Orthorhombic Fr2P3 from first principles

Fr2P3 was built from Fr2Bi3 (Fmmm; itself a constructed crystal) by replacing Bi by P.

How was it computed?
Structure relaxed by PBEsol in the program VASP. Also run on that structure: the hybrid HSE06 (VASP) and TM (VASP).

Computing times, on virtual CPUs of a shared Intel Xeon server
Method | k-points | One run
PBEsol (VASP) | 5×5×5 | 3.2 min on 2 CPUs
TM (VASP) | 5×5×5 | 28 min on 4 CPUs
HSE06 (VASP) | 3×3×3 | 8.7 min on 16 CPUs
One run is the wall time to compute the 10-atom cell from scratch, at fixed geometry with those k-points, plus any analysis of its bands, orbitals and charges, which differs between methods.

An atom moved by 1.0 Å as the cell relaxed, so its bonds may not be those that it was built with. The cell's proportions changed by 34% as it relaxed. The formation energy's elemental references include orthorhombic P. TM is Tao and Mo's meta-GGA, which comes from an expansion of the density matrix. TM typically makes a semiconductor's gap 1.0 eV too narrow.

Where are the atoms?
data_Fr2P3
_symmetry_space_group_name_H-M 'Fmmm'
_symmetry_Int_Tables_number 69
_cell_length_a 9.492
_cell_length_b 10.031
_cell_length_c 15.13
_cell_angle_alpha 90
_cell_angle_beta 90
_cell_angle_gamma 90
loop_
_atom_site_label
_atom_site_fract_x
_atom_site_fract_y
_atom_site_fract_z
P1 0 0 0.357
P2 0.3039 0 0.0711
Fr1 0.25 0.25 0.25
Fr2 0 0.214 0

What does the calculation predict?
Property | Method and value
Band gap (eV) | PBEsol gives 0.67, HSE06 gives 1.37, TM gives 0.80
Formation energy (eV/atom) | PBEsol gives −0.426
Volume per atom (Å³) | PBEsol gives 36.02

In PBEsol the gap is direct; the valence edge is mainly P p; the conduction edge is mainly P p and P s. r2SCAN in the program VASP has no result, as it relaxes the parent to another structure. The machine-learned potential PET-MAD-S 1.6 has no result, as it relaxes the parent to another structure.